Relaxed structures: amorphous Ba38W5Te57 oxide

A learned potential made each cell by melting and quenching, and DFT then relaxed it at 0 K.

A cell of the glass, with its volume free (Ba14O62Te21W2), relaxed in r2SCAN+rVV10:
99
Lattice="12.3589 0 0 0 12.3589 0 0 0 12.3589" pbc="T T T"
O 4.891 1.117 0.103
O 11.017 10.94 0.28
O 9.235 6.017 0.429
Ba 7.514 0.815 0.805
O 9.974 2.128 0.847
O 2.251 0.697 1.141
O 6.539 5.736 1.082
Ba 9.633 8.658 1.214
O 0.917 3.092 1.277
O 6.007 10.966 1.374
Ba 4.398 7.413 1.617
O 3.677 4.769 1.896
Ba 0.094 11.609 2.161
Ba 8.528 4.099 2.265
Te 0.312 4.941 2.444
O 6.832 8.477 2.434
Te 2.201 2.274 2.459
O 5.899 3.066 2.483
O 8.371 10.769 2.717
O 11.911 8.896 2.805
W 6.579 10.285 2.888
O 11.029 4.314 3.027
Te 4.949 4.479 3.294
O 4.63 9.586 3.34
O 8.198 1.166 3.408
O 9.04 7.058 3.36
Te 1.138 8.239 3.539
O 1.944 10.323 3.541
O 1.14 1.229 3.565
O 1.334 3.901 3.66
O 0.391 6.331 3.82
O 10.706 0.029 3.9
Te 7.357 7.235 4.096
O 6.191 11.463 4.228
Te 3.566 10.806 4.33
O 3.531 6.847 4.415
Te 8.942 12.114 4.357
O 3.998 3.43 4.505
O 7.387 9.015 4.844
Ba 11.501 2.367 4.863
Ba 5.988 1.683 5.097
O 7.237 4.009 5.072
O 0.706 8.444 5.326
Ba 10.768 7.077 5.398
O 8.059 6.459 5.813
Te 4.539 7.64 5.787
O 8.937 1.177 5.931
O 3.481 9.735 5.855
Ba 2.29 4.896 6.017
O 5.334 5.776 6.17
O 11.871 4.474 6.461
Te 7.004 4.973 6.637
O 9.262 8.758 6.822
Te 7.571 9.61 6.965
O 5.664 3.361 7.246
O 3.341 7.228 7.159
O 4.703 0.731 7.297
O 11.289 1.315 7.383
O 6.423 8.321 7.592
O 2.836 2.907 7.733
Te 9.506 0.963 7.753
Ba 1.342 8.984 7.843
O 11.911 6.729 8.002
O 8.948 2.687 8.148
Te 11.311 4.961 8.193
Te 4.268 11.488 8.191
O 2.41 11.586 8.214
O 11.241 9.805 8.403
Te 4.47 2.773 8.593
Ba 0.976 1.364 8.941
Te 9.896 8.673 8.906
O 8.327 9.881 8.888
O 0.298 4.147 9.205
Te 4.434 6.692 9.354
O 4.198 4.492 9.545
O 2.531 6.795 9.692
O 4.123 8.662 9.702
O 4.639 12.049 9.944
Te 8.032 2.972 10.211
O 8.204 1.152 10.412
O 9.832 3.559 10.596
O 1.443 9.381 10.619
O 10.102 9.244 10.81
O 11.671 1.361 11.031
O 2.757 2.09 10.99
Ba 6.19 10.02 11.003
Ba 1.814 4.761 11.144
Te 10.063 11.174 11.089
W 2.751 8.358 11.155
O 4.634 6.581 11.253
Te 3.284 0.472 11.826
Te 11.094 2.855 11.938
Te 7.586 6.209 11.932
O 8.412 11.072 11.932
O 7.491 3.275 12.042
O 7.454 8.056 12.007
Ba 5.014 3.759 12.228
O 2.067 7.157 12.333
O 3.776 9.333 12.265

A cell of the glass, with its volume free (Ba14O62Te21W2), relaxed in r2SCAN+rVV10:
99
Lattice="12.3416 0 0 0 12.3416 0 0 0 12.3416" pbc="T T T"
W 7.641 6.043 0.049
Te 6.857 2.358 0.081
O 2.556 10.53 0.204
O 7.844 7.797 0.291
O 5.213 3.13 0.419
O 2.767 6.91 0.439
O 7.577 11.528 0.409
O 9.628 5.665 0.529
Te 0.258 3.147 0.761
O 1.019 1.554 1.312
Te 3.786 10 1.472
O 5.15 11.334 1.463
O 7.082 5.527 1.687
O 9.939 9.954 1.683
O 7.335 2.115 1.889
O 2.954 4.613 2.026
Te 3.602 6.367 2.027
O 0.711 8.798 2.096
Ba 12.194 11.393 2.11
Te 9.816 8.302 2.549
Ba 9.155 3.954 2.607
O 2.644 11.216 2.65
Ba 4.815 2.888 2.962
Ba 7.775 11.422 3.029
O 12.178 6.317 3.379
O 10.248 0.151 3.541
O 2.543 7.007 3.471
O 8.293 8.785 3.489
Te 6.693 6.754 3.625
Te 0.66 7.935 3.746
O 11.35 2.771 3.909
O 5.361 5.431 3.918
O 11.03 8.818 3.982
O 3.022 1.101 4.208
Ba 1.226 4.24 4.217
O 8.135 5.778 4.222
Te 2.646 11.606 4.516
O 0.822 11.775 4.668
Te 10.77 1.295 4.896
O 8.967 2.112 4.918
O 6.164 10.452 4.906
O 6.169 2.365 5.073
O 3.493 3.541 5.313
O 6.374 7.521 5.505
Te 5.259 9.116 5.808
Te 10.072 9.465 6.047
Te 3.36 1.918 6.238
Te 7.524 1.857 6.215
Ba 5.53 4.915 6.439
Te 10.699 4.608 6.474
O 10.169 7.48 6.479
O 11.779 9.768 6.549
O 1.535 2.013 6.582
O 0.168 5.002 6.579
O 9.622 11.845 6.783
O 7.708 3.519 7.001
O 2.582 10.459 7.081
O 10.806 2.962 7.34
O 5.806 9.328 7.547
Ba 0.204 11.935 7.614
O 3.977 3.034 7.854
O 9.318 9.337 7.926
O 10.084 5.422 8.129
O 4.237 6.268 8.247
Te 2.503 6.974 8.247
Te 9.318 7.333 8.208
Te 8.584 11.69 8.354
O 2.997 0.355 8.661
O 8.328 1.171 8.687
Ba 0.929 3.396 8.774
Te 3.179 10.794 8.805
Te 4.822 1.918 9.227
Ba 8.54 3.562 9.445
O 1.754 5.827 9.505
O 2.959 8.317 9.474
O 10.617 7.626 9.55
O 10.079 11.589 9.56
O 1.528 10.73 9.723
O 5.944 3.319 9.793
Ba 5.62 8.1 9.831
O 12.116 1.23 9.893
O 3.436 2.373 10.365
O 6.928 10.269 10.5
O 8.756 6.149 10.602
Te 10.623 0.868 10.934
O 5.173 0.059 11.195
Te 10.592 6.215 11.248
Ba 3.761 4.729 11.251
Ba 2.078 0.508 11.403
O 6.17 6.003 11.358
Ba 1.22 8.544 11.521
Ba 9.451 9.775 11.483
O 1.218 3.475 11.561
W 6.072 11.041 11.892
O 11.323 11.846 11.972
O 7.924 3.894 12.081
O 11.063 7.797 12.086
O 5.01 9.482 12.14
O 10.996 2.435 12.316

A cell of the glass, with its volume free (Ba14O62Te21W2), relaxed in r2SCAN+rVV10:
99
Lattice="12.4272 0 0 0 12.4272 0 0 0 12.4272" pbc="T T T"
Te 6.074 1.884 0.242
O 11.006 1.949 0.242
Ba 9.537 10.427 0.214
Ba 11.49 6.927 0.338
Te 0.902 10.2 0.32
O 8.623 0.498 0.402
Te 5.626 10.075 0.814
O 0.06 11.917 0.766
O 4.523 2.602 0.943
O 3.993 6.976 0.856
O 1.262 1.777 1.217
Ba 2.532 4.14 1.175
O 7.359 9.268 1.33
Ba 8.445 4.316 1.926
O 12.183 9.175 1.938
O 5.826 11.568 1.888
O 6.798 1.951 2.144
O 9.652 8.284 2.173
O 0.993 6.027 2.284
Ba 3.479 0.567 2.439
O 7.329 6.644 2.401
O 10.837 5.126 2.543
O 9.527 1.956 2.697
Te 8.141 0.747 2.845
O 10.128 11.007 2.822
Te 7.883 8.294 2.924
Ba 11.882 1.044 3.201
O 5.45 9.1 3.157
Te 11.101 9.547 3.428
Ba 3.172 7.464 3.492
O 2.714 10.299 3.451
O 3.431 4.832 3.61
Te 12.337 5.267 3.62
O 0.528 3.508 3.701
O 12.39 10.922 4.118
O 3.958 2.21 4.304
Te 5.303 10.58 4.332
O 1.856 0.254 4.535
Te 4.699 3.911 4.636
O 7.902 1.361 4.662
O 8.064 4.291 4.67
O 7.056 10.701 4.912
Te 1.696 10.841 4.919
O 1.026 8.411 4.995
Te 9.174 2.976 5.377
O 4.888 6.493 5.354
O 4.666 9.433 5.739
Te 9.209 6.277 5.795
O 11.68 1.475 5.909
Ba 1.789 2.47 6.001
Te 6.098 7.704 5.972
O 3.912 3.977 6.353
O 9.881 4.725 6.629
O 7.513 6.293 6.706
Te 0.779 7.658 6.713
O 9.917 7.569 6.939
Ba 7.942 12.218 6.854
O 8.481 2.399 7.013
O 2.538 7.19 7.047
O 10.432 11.864 7.511
Te 11.305 1.104 7.699
O 0.899 9.224 7.716
O 5.625 7.806 7.772
O 0.572 0.484 8.212
Ba 3.659 9.478 8.266
Ba 4.034 5.605 8.363
O 6.374 0.974 8.604
O 1.394 4.105 8.582
Te 4.847 2.076 8.717
Ba 8.129 8.408 8.693
O 6.643 10.6 8.831
O 5.749 3.663 8.893
Ba 8.388 4.02 9.09
Ba 12.001 10.621 9.294
O 3.847 11.784 9.377
O 11.113 3.577 9.552
W 0.259 4.281 9.962
O 7.489 6.287 9.953
Te 6.474 11.851 10.188
O 8.348 12.247 10.183
O 12.393 5.973 10.378
O 4.09 8.042 10.482
O 4.497 1.797 10.558
Te 3.001 0.042 10.874
O 10.804 12.396 10.93
O 1.683 10.943 10.978
O 2.859 5.515 11.097
O 9.037 8.217 11.206
Te 9.493 1.221 11.349
O 0.812 3.369 11.455
Te 7.861 6.823 11.711
W 3.157 7.155 11.725
O 6.727 10.456 11.698
O 11.894 9.582 11.752
Te 0.27 1.276 12.135
O 7.093 3.316 12.111
O 9.2 5.604 12.129
O 1.599 7.962 12.08
O 4.009 11.791 12.293

A cell of the glass, with its volume free (Ba14O62Te21W2), relaxed in r2SCAN+rVV10:
99
Lattice="12.235 0 0 0 12.235 0 0 0 12.235" pbc="T T T"
O 10.442 1.736 0
O 6.616 11.718 0.057
Ba 0.923 1.881 0.425
O 3.367 2.921 0.715
O 0.819 9.679 0.706
O 5.833 5.273 0.846
O 2.937 0.138 1.117
Te 9.986 0.311 1.137
O 4.942 7.702 1.199
O 0.626 4.446 1.335
Ba 4.563 10.175 1.42
Te 6.658 7.139 1.531
Te 11.884 8.393 1.477
O 10.346 9.441 1.508
Te 6.48 3.686 1.599
Te 2.261 5.325 1.696
Ba 10.244 3.653 1.918
O 7.182 9.319 1.914
Te 3.791 1.604 1.979
O 11.474 0.556 2.249
O 8.78 1.257 2.21
O 1.583 7.011 2.273
O 7.876 4.373 2.594
O 2.317 1.891 3.11
Ba 1.285 11.514 3.219
O 5.301 3.678 3.323
O 0.149 8.912 3.317
Te 8.415 9.808 3.336
O 10.926 5.793 3.485
O 4.642 11.908 3.524
O 2.883 9.461 3.664
Ba 6.888 1.196 3.924
O 5.787 6.332 3.97
O 8.633 8.129 4.001
Te 1.723 8.137 4.275
O 11.432 3.257 4.597
O 7.224 10.649 4.552
Te 4.676 5.06 4.665
W 11.733 4.981 4.836
O 1.26 5.135 4.84
Ba 8.223 5.808 4.871
O 8.588 2.703 5.245
Te 4.487 11.334 5.304
Te 10.278 12.11 5.297
Ba 1.624 2.287 5.629
O 2.809 12.128 5.594
O 12.076 0.136 5.651
O 1.047 8.992 5.844
O 5.969 4.22 5.931
O 10.065 10.402 5.961
O 5.645 0.348 6.103
O 10.936 5.659 6.345
O 4.471 6.372 6.372
O 8.343 7.564 6.823
O 9.324 0.517 6.88
Te 4.284 8.135 7.017
Te 8.62 2.466 7.057
O 3.554 3.494 7.107
Ba 7.435 10.624 7.274
O 8.67 4.536 7.378
Ba 10.908 8.362 7.365
O 10.446 2.762 7.547
Ba 1.386 11.001 7.49
Te 5.318 3.519 7.674
O 0.966 3.962 7.773
Te 1.903 5.908 7.868
O 5.915 8.365 7.914
O 3.911 10.377 8.182
Te 10.339 4.711 8.339
O 1.178 1.295 8.367
O 0.408 6.788 8.547
Te 7.734 7.259 8.537
O 3.205 7.552 8.455
O 5.467 4.91 8.849
O 9.582 6.438 9.045
O 8.372 8.905 9.148
Te 1.817 2.91 9.155
O 11.672 10.495 9.262
O 2.42 5.205 9.525
O 5.93 11.667 9.519
Ba 10.864 1.025 9.65
O 9.408 3.723 9.875
Te 4.066 10.907 9.962
O 8.531 12.082 10.236
O 1.919 10.016 10.28
O 0.391 3.107 10.373
Te 6.899 0.524 10.801
Ba 4.503 6.673 10.801
O 4.69 9.458 10.893
W 0.223 10.126 10.881
Te 8.441 4.916 11.096
Ba 0.14 5.878 11.075
O 11.48 8.605 11.167
O 12.044 11.737 11.576
Ba 8.623 9.54 11.662
O 7.298 7.329 11.998
O 9.926 5.375 12.086
O 7.86 3.489 12.198
O 2.501 5.918 12.197

A cell of the glass, with its volume free (Ba15O62Te22W), relaxed in r2SCAN+rVV10:
100
Lattice="12.2838 0 0 0 12.2838 0 0 0 12.2838" pbc="T T T"
O 2.072 12.194 0.161
O 9.979 4.761 0.309
Te 3.488 5.253 0.346
O 5.706 11.284 0.413
O 5.429 5.301 0.544
Te 11.75 3.801 0.619
O 7.672 2.226 0.782
Ba 0.776 7.398 0.803
O 7.893 6.383 0.915
O 10.373 7.571 1.016
Te 0.832 11.005 1.074
O 1.646 2.584 1.447
Te 2.957 1.298 1.618
O 2.032 9.75 1.686
Te 9.77 6.012 1.797
Ba 7.728 10.498 1.875
Te 6.351 6.383 2.05
O 11.678 5.289 2.07
O 2.951 5.768 2.07
O 10.532 10.243 2.528
Te 7.99 2.26 2.58
O 1.742 0.224 2.811
O 8.656 0.531 2.851
O 6.868 4.854 2.939
O 6.26 1.769 3.324
O 3.538 2.612 3.347
O 7.501 7.602 3.496
Ba 3.179 8.376 3.455
O 5.51 9.534 3.473
O 12.274 8.151 3.594
Ba 1.448 4.239 3.716
Te 10.553 8.821 3.71
O 11.428 2.809 3.844
Ba 11.451 0.112 3.951
Te 5.03 2.991 4.447
O 1.489 10.477 4.548
O 8.005 10.107 4.565
Te 2.591 11.957 4.716
Te 6.621 8.865 4.801
O 5.044 6.428 4.906
O 2.219 6.558 5.067
Te 10.359 3.181 5.32
O 10.856 9.962 5.315
O 1.355 0.898 5.389
Ba 7.618 5.58 5.393
Ba 7.293 0.25 5.55
O 9.888 1.411 5.713
O 4.755 1.651 5.688
O 3.461 4.224 5.74
O 7.402 3.048 6
Te 3.676 6.092 6.139
O 3.628 8.736 6.197
Ba 0.858 8.674 6.322
O 5.731 10.545 6.354
O 11.645 3.385 6.654
O 2.905 11.436 6.754
Te 9.638 9.571 6.985
O 9.446 6.599 7.222
Ba 2.484 2.271 7.253
Te 4.198 10.09 7.355
O 9.024 11.264 7.437
Te 6.817 2.956 7.829
O 6.897 6.07 7.837
O 0.998 6.496 7.796
O 11.166 9.535 8.038
O 6.967 1.095 8.058
Ba 10.227 1.239 8.4
O 8.464 3.44 8.596
W 8.332 6.833 8.635
Ba 11.395 4.983 8.734
O 5.742 8.717 8.68
O 8.528 8.668 8.805
O 2.011 8.875 8.87
O 0.545 1.459 9.073
O 1.537 3.982 9.297
Te 1.814 7.072 9.379
Ba 7.058 11.125 9.544
O 3.277 1.43 9.616
Ba 1.505 11.308 9.735
O 9.359 6.057 9.883
O 5.54 3.158 10.136
Te 5.35 7.553 10.06
O 7.039 6.832 10.344
O 0.233 7.195 10.378
O 4.113 10.875 10.443
O 11.013 11.814 10.437
O 8.623 0.959 10.491
Te 1.171 2.581 10.45
Te 4.796 1.562 10.72
Ba 10.549 8.934 10.711
O 11.531 3.075 10.927
Ba 7.676 4.193 11.249
O 5.737 8.837 11.474
Te 9.771 0.141 11.693
O 0.478 9.937 11.839
O 8.819 10.791 11.765
O 3.265 6.998 11.985
O 0.784 4.842 12.141
Te 4.385 10.15 12.119
O 3.875 2.291 12.18

A cell of the glass, with its volume free (Ba14O62Te21W2), relaxed in r2SCAN+rVV10:
99
Lattice="12.3901 0 0 0 12.3901 0 0 0 12.3901" pbc="T T T"
O 4.762 0.951 0.329
O 2.169 3.115 0.427
Te 2.027 10.028 0.434
O 10.44 4.468 0.501
Te 2.546 4.943 0.599
Te 6.122 12.103 0.72
Ba 12.123 2.599 1.271
O 3.114 8.792 1.263
Ba 5.753 8.442 1.39
O 0.869 0.197 1.481
O 0.461 5.144 1.746
O 0.554 9.831 1.705
O 7.927 9.966 1.897
O 9.615 1.941 2.152
O 8.415 7.23 2.327
O 5.337 11.511 2.305
O 3.969 3.876 2.441
Ba 8.749 4.663 2.535
Te 9.327 8.851 2.452
Ba 3.343 1.367 2.628
Te 0.029 11.517 2.726
O 4.862 6.497 2.798
W 0.326 5.374 3.567
O 2.285 5.807 3.595
O 1.095 3.268 3.654
O 12.277 7.083 3.654
Ba 2.193 8.51 3.736
Te 9.472 1.145 3.807
O 11.087 4.616 3.78
Te 4.117 5.14 3.793
O 7.435 1.126 3.856
O 11.863 1.065 3.895
O 6.613 3.928 3.869
O 1.5 11.315 3.85
O 9.137 9.248 4.267
Ba 6.865 10.806 4.329
O 4.548 9.548 4.501
O 4.935 1.745 4.738
O 9.385 2.671 4.851
Te 6.622 2.48 5.019
Te 0.317 2.349 5.105
O 0.154 9.424 5.423
O 1.82 1.412 5.595
O 0.604 5.084 5.599
O 3.558 7.29 5.807
O 6.333 8.144 5.934
Te 0.826 11.026 6.074
Te 4.446 8.875 6.23
O 2.612 10.629 6.365
Ba 10.178 8.865 6.602
Te 6.691 6.385 6.684
Te 0.927 6.591 6.744
O 5.772 11.15 6.749
Ba 10.047 4.436 6.751
O 8.609 11.207 6.79
Ba 3.951 0.637 6.935
O 10.704 0.543 7.009
O 8.48 6.789 7.029
O 11.555 6.66 7.358
O 8.305 1.85 7.548
W 9.154 0.267 7.837
O 0.203 10.56 7.963
O 1.771 5.699 8.136
Te 6.878 10.415 8.073
O 5.447 2.514 8.2
O 11.718 3.215 8.18
O 7.663 4.428 8.18
O 5.909 6.81 8.307
O 7.34 12.005 8.914
Te 7.052 2.885 9.029
O 2.788 9.188 9.11
O 9.285 9.414 9.178
Ba 12.306 0.655 9.268
O 5.421 9.791 9.303
O 3.966 12.19 9.407
O 9.807 0.163 9.497
O 1.637 2.726 9.518
Te 0.291 4.029 9.565
Te 0.793 9.55 9.591
Ba 3.686 6.566 9.686
Ba 8.158 6.929 9.884
O 10.262 5.331 10.234
Te 3.873 10.524 10.189
O 1.597 11.128 10.24
O 5.948 4.025 10.404
O 11.551 10.5 10.598
Ba 3.803 2.212 10.715
Te 9.705 10.132 10.847
O 11.634 2.983 10.919
Te 9.721 3.882 11.277
O 1.556 5.579 11.496
O 5.964 6.682 11.612
O 1.257 8.787 11.635
O 4.051 4.773 11.736
O 9.813 8.456 11.675
O 8.075 4.997 11.875
O 5.597 10.664 12.043
Te 6.078 4.887 12.123
Ba 11.775 6.818 12.312
